Relaxed structures: Pa-3 RuTe2(100) on P4mm BaTiO3(100)

2 cells of RuTe2(100) on 5 of BaTiO3(100), with [01-1] along [02-1]; the film is strained by −0.5% and −2.0% in the plane and +0.7% along its normal. The learned potential PET-MAD placed the film on the substrate, for up to three pairs of terminations. DFT then relaxed up to 6 Å on each side of the interface, with the rest of the substrate held and the rest of the film rigid, and the same atoms of each slab alone.

The interface (25 Ba, 75 O, 28 Ru, 56 Te and 25 Ti atoms), relaxed in r2SCAN+rVV10:
209
Lattice="-7.9523 4.0379 0 -3.9762 -8.0758 0 0 0 56" pbc="T T F"
O -3.88 -6.147 6.942
O -7.856 -2.109 6.942
O -3.88 -2.109 6.942
O -7.856 1.929 6.942
O -3.88 1.929 6.942
O -9.894 -4.188 6.964
O -5.917 -4.189 6.964
O -9.893 -0.151 6.964
O -5.917 -0.151 6.964
O -1.941 -0.151 6.964
Ti -6.04 -5.98 7.075
Ti -10.016 -1.942 7.075
Ti -6.04 -1.942 7.075
Ti -2.064 -1.942 7.075
Ti -6.04 2.096 7.075
Ba -7.971 -4.029 8.875
Ba -3.995 -4.029 8.875
Ba -7.971 0.009 8.875
Ba -3.995 0.009 8.875
Ba -0.019 0.009 8.875
O -5.942 -6.109 8.955
O -9.918 -2.072 8.955
O -5.942 -2.072 8.955
O -1.966 -2.072 8.955
O -5.942 1.966 8.955
O -3.928 -6.114 10.942
O -9.921 -4.141 10.945
O -5.945 -4.141 10.945
O -7.904 -2.076 10.942
O -3.928 -2.076 10.942
O -9.921 -0.103 10.945
O -5.945 -0.103 10.945
O -1.969 -0.103 10.945
O -7.904 1.962 10.942
O -3.928 1.962 10.942
Ti -6.033 -5.975 10.96
Ti -10.009 -1.937 10.96
Ti -6.033 -1.937 10.96
Ti -2.057 -1.937 10.96
Ti -6.033 2.101 10.96
Ba -3.976 -8.063 12.928
O -5.964 -6.101 12.928
Ba -7.952 -4.025 12.928
Ba -3.976 -4.025 12.928
O -9.94 -2.064 12.928
O -5.964 -2.063 12.928
O -1.988 -2.063 12.928
Ba -7.952 0.013 12.928
Ba -3.976 0.013 12.928
O -5.964 1.974 12.928
O -3.976 -6.101 14.916
Ti -5.964 -5.989 14.916
O -9.94 -4.123 14.916
O -5.964 -4.123 14.916
O -7.952 -2.064 14.916
O -3.976 -2.063 14.916
Ti -9.94 -1.951 14.916
Ti -5.964 -1.951 14.916
Ti -1.988 -1.951 14.916
O -9.94 -0.085 14.916
O -5.964 -0.085 14.916
O -1.988 -0.085 14.916
O -7.952 1.974 14.916
O -3.976 1.974 14.916
Ti -5.964 2.087 14.916
Ba -3.976 -8.063 16.904
O -5.964 -6.101 16.904
Ba -7.952 -4.025 16.904
Ba -3.976 -4.025 16.904
O -9.94 -2.064 16.904
O -5.964 -2.063 16.904
O -1.988 -2.063 16.904
Ba -7.952 0.013 16.904
Ba -3.976 0.013 16.904
O -5.964 1.974 16.904
O -3.976 -6.101 18.892
Ti -5.964 -5.989 18.892
O -9.94 -4.123 18.892
O -5.964 -4.123 18.892
O -7.952 -2.064 18.892
O -3.976 -2.063 18.892
Ti -9.94 -1.951 18.892
Ti -5.964 -1.951 18.892
Ti -1.988 -1.951 18.892
O -9.94 -0.085 18.892
O -5.964 -0.085 18.892
O -1.988 -0.085 18.892
O -7.952 1.974 18.892
O -3.976 1.974 18.892
Ti -5.964 2.087 18.892
O -5.967 -6.103 20.848
O -9.943 -2.065 20.849
O -5.967 -2.066 20.849
Ba -3.974 -8.066 20.86
Ba -7.952 -4.029 20.86
Ba -3.974 -4.029 20.86
O -1.992 -2.065 20.854
Ba -7.951 0.008 20.86
Ba -3.975 0.009 20.86
O -5.967 1.974 20.854
O -3.981 -6.094 22.873
Ti -5.945 -6.002 22.915
O -9.945 -4.107 22.898
O -5.969 -4.104 22.885
O -7.966 -2.06 22.876
O -3.987 -2.063 22.888
Ti -9.927 -1.966 22.919
Ti -5.958 -1.972 22.915
Ti -1.971 -1.968 22.915
O -9.944 -0.064 22.894
O -5.967 -0.071 22.883
O -1.994 -0.068 22.883
O -7.963 1.981 22.881
O -3.986 1.985 22.886
Ti -5.951 2.071 22.918
Ba -3.976 -8.06 24.78
O -5.947 -6.099 24.786
Ba -7.945 -4.036 24.788
Ba -3.969 -4.017 24.78
O -9.948 -2.063 24.794
O -5.997 -2.074 24.789
O -1.989 -2.054 24.801
Ba -7.941 0.014 24.777
Ba -3.971 0.005 24.754
O -5.977 1.96 24.798
Te -4.145 -1.931 28.044
Te -9.692 -0.45 28.023
Te -10.115 -3.951 28.055
Te -3.73 1.6 28.058
Ru -4.194 -4.347 28.992
Ru -8.232 -2.35 28.99
Ru -2.276 -0.328 28.993
Ru -6.183 1.716 28.994
Te -4.239 -6.886 29.646
Te -6.221 -0.83 29.635
Te -8.703 1.687 29.634
Te -6.698 -4.355 29.657
Te -3.727 -3.356 31.268
Te -9.201 -1.845 31.267
Te -3.238 0.175 31.27
Te -5.718 2.695 31.269
Ru -7.2 -5.403 32.071
Ru -11.173 -3.382 32.069
Ru -5.209 -1.363 32.068
Ru -9.19 0.651 32.066
Te -4.714 -5.417 32.916
Te -7.182 -2.891 32.915
Te -1.218 -0.874 32.913
Te -6.704 0.639 32.916
Te -10.171 -3.898 34.48
Te -4.207 -1.879 34.48
Te -9.681 -0.365 34.477
Te -3.717 1.654 34.477
Ru -4.216 -4.389 35.306
Ru -8.193 -2.37 35.307
Ru -2.229 -0.351 35.307
Ru -6.204 1.667 35.306
Te -4.228 -6.899 36.136
Te -6.704 -4.377 36.138
Te -6.216 -0.842 36.136
Te -8.692 1.68 36.138
Te -3.722 -3.368 37.71
Te -9.198 -1.855 37.711
Te -3.234 0.164 37.711
Te -5.711 2.689 37.71
Ru -7.199 -5.401 38.538
Ru -11.176 -3.38 38.539
Ru -5.212 -1.361 38.539
Ru -9.187 0.656 38.538
Te -4.714 -5.412 39.371
Te -7.188 -2.892 39.367
Te -1.224 -0.873 39.367
Te -6.702 0.645 39.371
Te -10.171 -3.898 40.944
Te -4.207 -1.879 40.944
Te -9.681 -0.365 40.941
Te -3.717 1.654 40.941
Ru -4.216 -4.389 41.77
Ru -8.193 -2.37 41.771
Ru -2.229 -0.351 41.771
Ru -6.204 1.667 41.77
Te -4.228 -6.899 42.6
Te -6.704 -4.377 42.602
Te -6.216 -0.842 42.6
Te -8.692 1.68 42.602
Te -3.722 -3.368 44.174
Te -9.198 -1.855 44.175
Te -3.234 0.164 44.175
Te -5.711 2.689 44.174
Ru -7.194 -5.394 45.002
Ru -11.18 -3.38 45
Ru -5.216 -1.362 45
Ru -9.182 0.663 45.002
Te -4.719 -5.446 45.807
Te -7.159 -2.91 45.803
Te -1.195 -0.891 45.803
Te -6.707 0.611 45.807
Te -10.163 -3.92 47.471
Te -4.199 -1.901 47.471
Te -9.67 -0.384 47.474
Te -3.705 1.635 47.474
Ru -4.255 -4.468 48.074
Ru -8.111 -2.406 48.074
Ru -2.147 -0.387 48.074
Ru -6.243 1.589 48.074
Te -4.252 -6.879 49.078
Te -6.691 -4.341 49.087
Te -6.24 -0.822 49.078
Te -8.679 1.716 49.087

The strained slab of Pa-3 RuTe2(100) alone (28 Ru and 56 Te atoms), relaxed in r2SCAN+rVV10:
84
Lattice="-7.9523 4.0379 0 -3.9762 -8.0758 0 0 0 34.56" pbc="T T F"
Te -10.137 -3.957 6.768
Te -4.173 -1.938 6.768
Te -9.693 -0.441 6.76
Te -3.729 1.578 6.76
Ru -4.2 -4.346 7.736
Ru -8.252 -2.356 7.737
Ru -2.288 -0.337 7.737
Ru -6.188 1.71 7.736
Te -4.237 -6.898 8.379
Te -6.72 -4.379 8.381
Te -6.225 -0.841 8.379
Te -8.708 1.678 8.381
Te -3.734 -3.367 10.004
Te -9.212 -1.855 10.006
Te -3.248 0.164 10.006
Te -5.722 2.69 10.004
Ru -7.208 -5.417 10.814
Ru -11.179 -3.394 10.815
Ru -5.215 -1.375 10.815
Ru -9.197 0.64 10.814
Te -4.721 -5.426 11.651
Te -7.191 -2.902 11.65
Te -1.227 -0.883 11.65
Te -6.709 0.631 11.651
Te -10.178 -3.911 13.222
Te -4.214 -1.892 13.222
Te -9.688 -0.378 13.219
Te -3.724 1.641 13.219
Ru -4.223 -4.402 14.048
Ru -8.2 -2.383 14.049
Ru -2.236 -0.364 14.049
Ru -6.211 1.655 14.048
Te -4.235 -6.912 14.878
Te -6.711 -4.39 14.88
Te -6.223 -0.855 14.878
Te -8.699 1.667 14.88
Te -3.729 -3.381 16.451
Te -9.205 -1.868 16.453
Te -3.241 0.151 16.453
Te -5.717 2.676 16.451
Ru -7.206 -5.414 17.28
Ru -11.183 -3.393 17.281
Ru -5.219 -1.374 17.281
Ru -9.194 0.643 17.28
Te -4.721 -5.425 18.112
Te -7.195 -2.905 18.109
Te -1.231 -0.886 18.109
Te -6.709 0.632 18.112
Te -10.178 -3.911 19.686
Te -4.214 -1.892 19.686
Te -9.688 -0.378 19.683
Te -3.724 1.641 19.683
Ru -4.223 -4.402 20.512
Ru -8.2 -2.383 20.513
Ru -2.236 -0.364 20.513
Ru -6.211 1.655 20.512
Te -4.235 -6.912 21.342
Te -6.711 -4.39 21.344
Te -6.223 -0.855 21.342
Te -8.699 1.667 21.344
Te -3.729 -3.381 22.915
Te -9.205 -1.868 22.917
Te -3.241 0.151 22.917
Te -5.717 2.676 22.915
Ru -7.201 -5.407 23.743
Ru -11.187 -3.393 23.742
Ru -5.223 -1.375 23.742
Ru -9.189 0.65 23.743
Te -4.726 -5.459 24.549
Te -7.166 -2.923 24.545
Te -1.202 -0.904 24.545
Te -6.714 0.598 24.549
Te -10.17 -3.933 26.213
Te -4.206 -1.914 26.213
Te -9.677 -0.397 26.216
Te -3.712 1.622 26.216
Ru -4.262 -4.481 26.816
Ru -8.118 -2.419 26.816
Ru -2.154 -0.4 26.816
Ru -6.25 1.576 26.816
Te -4.259 -6.892 27.82
Te -6.698 -4.354 27.828
Te -6.247 -0.835 27.82
Te -8.686 1.703 27.828

The interface (25 Ba, 75 O, 28 Ru, 56 Te and 25 Ti atoms), relaxed in r2SCAN+rVV10:
209
Lattice="-7.9523 4.0379 0 -3.9762 -8.0758 0 0 0 56" pbc="T T F"
Ba -3.967 -8.055 7.216
O -5.971 -6.108 7.171
Ba -7.943 -4.018 7.216
Ba -3.967 -4.018 7.216
O -9.947 -2.07 7.171
O -5.971 -2.07 7.171
O -1.995 -2.07 7.171
Ba -7.943 0.02 7.216
Ba -3.966 0.02 7.216
O -5.971 1.968 7.171
O -3.985 -6.096 9.082
Ti -5.949 -6.001 9.064
O -9.943 -4.107 9.074
O -5.966 -4.107 9.074
O -7.961 -2.058 9.082
O -3.985 -2.058 9.082
Ti -9.925 -1.964 9.064
Ti -5.949 -1.964 9.064
Ti -1.972 -1.964 9.064
O -9.943 -0.069 9.074
O -5.966 -0.069 9.074
O -1.99 -0.069 9.074
O -7.961 1.98 9.082
O -3.985 1.98 9.082
Ti -5.949 2.074 9.064
Ba -3.973 -8.062 11.122
O -5.966 -6.103 11.111
Ba -7.949 -4.024 11.122
Ba -3.973 -4.024 11.122
O -9.943 -2.065 11.111
O -5.966 -2.065 11.111
O -1.99 -2.065 11.111
Ba -7.949 0.014 11.122
Ba -3.973 0.014 11.122
O -5.966 1.973 11.111
O -3.976 -6.101 13.082
Ti -5.964 -5.989 13.082
O -9.94 -4.123 13.082
O -5.964 -4.123 13.082
O -7.952 -2.064 13.082
O -3.976 -2.063 13.082
Ti -9.94 -1.951 13.082
Ti -5.964 -1.951 13.082
Ti -1.988 -1.951 13.082
O -9.94 -0.085 13.082
O -5.964 -0.085 13.082
O -1.988 -0.085 13.082
O -7.952 1.974 13.082
O -3.976 1.974 13.082
Ti -5.964 2.087 13.082
Ba -3.976 -8.063 15.07
O -5.964 -6.101 15.07
Ba -7.952 -4.025 15.07
Ba -3.976 -4.025 15.07
O -9.94 -2.064 15.07
O -5.964 -2.063 15.07
O -1.988 -2.063 15.07
Ba -7.952 0.013 15.07
Ba -3.976 0.013 15.07
O -5.964 1.974 15.07
O -3.976 -6.101 17.058
Ti -5.964 -5.989 17.058
O -9.94 -4.123 17.058
O -5.964 -4.123 17.058
O -7.952 -2.064 17.058
O -3.976 -2.063 17.058
Ti -9.94 -1.951 17.058
Ti -5.964 -1.951 17.058
Ti -1.988 -1.951 17.058
O -9.94 -0.085 17.058
O -5.964 -0.085 17.058
O -1.988 -0.085 17.058
O -7.952 1.974 17.058
O -3.976 1.974 17.058
Ti -5.964 2.087 17.058
Ba -3.976 -8.063 19.046
O -5.964 -6.101 19.046
Ba -7.952 -4.025 19.046
Ba -3.976 -4.025 19.046
O -9.94 -2.064 19.046
O -5.964 -2.063 19.046
O -1.988 -2.063 19.046
Ba -7.952 0.013 19.046
Ba -3.976 0.013 19.046
O -5.964 1.974 19.046
O -3.927 -6.11 21.032
Ti -6.033 -5.981 21.035
O -9.923 -4.135 21.035
O -5.947 -4.138 21.036
O -7.91 -2.07 21.032
O -3.932 -2.073 21.035
Ti -10.005 -1.933 21.007
Ti -6.025 -1.938 21.029
Ti -2.052 -1.938 21.01
O -9.921 -0.097 21.026
O -5.945 -0.098 21.03
O -1.972 -0.101 21.024
O -7.904 1.966 21.03
O -3.937 1.966 21.031
Ti -6.026 2.102 21.008
O -5.944 -6.138 23.018
O -9.914 -2.051 23.026
O -5.946 -2.065 23.03
O -1.949 -2.073 23.007
O -5.932 1.954 23.019
Ba -4.004 -8.056 23.102
Ba -7.955 -4.017 23.082
Ba -4.01 -4.04 23.099
Ba -7.957 0.006 23.092
Ba -3.993 -0.005 23.103
Ti -6.082 -5.981 24.95
O -9.878 -4.155 24.945
Ti -2.056 -1.971 24.877
Ti -10.005 -1.935 24.89
Ti -6.019 2.124 24.878
O -5.947 -4.2 24.982
O -3.872 -2.115 24.967
Ti -6.038 -1.93 24.951
O -1.947 -0.172 25.032
O -9.894 -0.125 25.01
O -7.854 1.94 24.995
O -3.935 1.934 25.023
O -3.865 -6.138 25.052
O -7.872 -2.107 25.059
O -5.921 -0.141 25.052
Te -5.827 -6.131 27.844
Te -5.465 -2.611 27.806
Te -7.865 -0.05 27.79
Te -7.431 3.443 27.799
Ru -3.974 -4.518 28.725
Ru -7.902 -2.467 28.735
Ru -1.926 -0.465 28.738
Ru -5.982 1.533 28.75
Te -7.941 -5.02 29.366
Te -1.955 -3.009 29.39
Te -10.413 -2.505 29.396
Te -4.447 -0.479 29.372
Te -4.944 -4.027 31.007
Te -7.425 -1.493 31.003
Te -1.459 0.511 31.018
Te -6.94 2.037 31.016
Ru -6.913 -5.563 31.807
Ru -10.898 -3.545 31.83
Ru -4.933 -1.53 31.808
Ru -8.906 0.496 31.831
Te -4.915 0.986 32.649
Te -2.927 -5.07 32.659
Te -8.405 -3.554 32.652
Te -2.45 -1.541 32.661
Te -5.913 -6.079 34.226
Te -5.424 -2.546 34.223
Te -7.902 -0.022 34.226
Te -7.412 3.511 34.223
Ru -3.936 -4.551 35.053
Ru -7.911 -2.532 35.052
Ru -1.947 -0.513 35.052
Ru -5.924 1.506 35.053
Te -7.923 -5.042 35.882
Te -1.958 -3.023 35.882
Te -10.399 -2.52 35.884
Te -4.434 -0.501 35.884
Te -4.941 -4.036 37.457
Te -7.417 -1.511 37.456
Te -1.453 0.508 37.456
Te -6.929 2.021 37.457
Ru -6.919 -5.561 38.285
Ru -10.894 -3.544 38.284
Ru -4.93 -1.525 38.284
Ru -8.907 0.496 38.285
Te -2.931 -5.073 39.113
Te -8.409 -3.555 39.117
Te -2.444 -1.536 39.117
Te -4.919 0.984 39.113
Te -5.913 -6.079 40.69
Te -5.424 -2.546 40.687
Te -7.902 -0.022 40.69
Te -7.412 3.511 40.687
Ru -3.936 -4.551 41.517
Ru -7.911 -2.532 41.516
Ru -1.947 -0.513 41.516
Ru -5.924 1.506 41.517
Te -7.923 -5.042 42.346
Te -1.958 -3.023 42.346
Te -10.399 -2.52 42.348
Te -4.434 -0.501 42.348
Te -4.941 -4.036 43.921
Te -7.417 -1.511 43.919
Te -1.453 0.508 43.919
Te -6.929 2.021 43.921
Ru -6.923 -5.561 44.746
Ru -10.889 -3.537 44.748
Ru -4.925 -1.518 44.748
Ru -8.911 0.495 44.746
Te -2.902 -5.091 45.549
Te -4.89 0.966 45.549
Te -8.414 -3.589 45.553
Te -2.45 -1.57 45.553
Te -5.906 -6.101 47.217
Te -5.412 -2.565 47.22
Te -7.894 -0.044 47.217
Te -7.4 3.492 47.22
Ru -3.854 -4.587 47.821
Ru -7.95 -2.611 47.82
Ru -1.985 -0.592 47.82
Ru -5.842 1.47 47.821
Te -7.947 -5.022 48.824
Te -1.983 -3.003 48.824
Te -10.386 -2.484 48.832
Te -4.421 -0.465 48.832
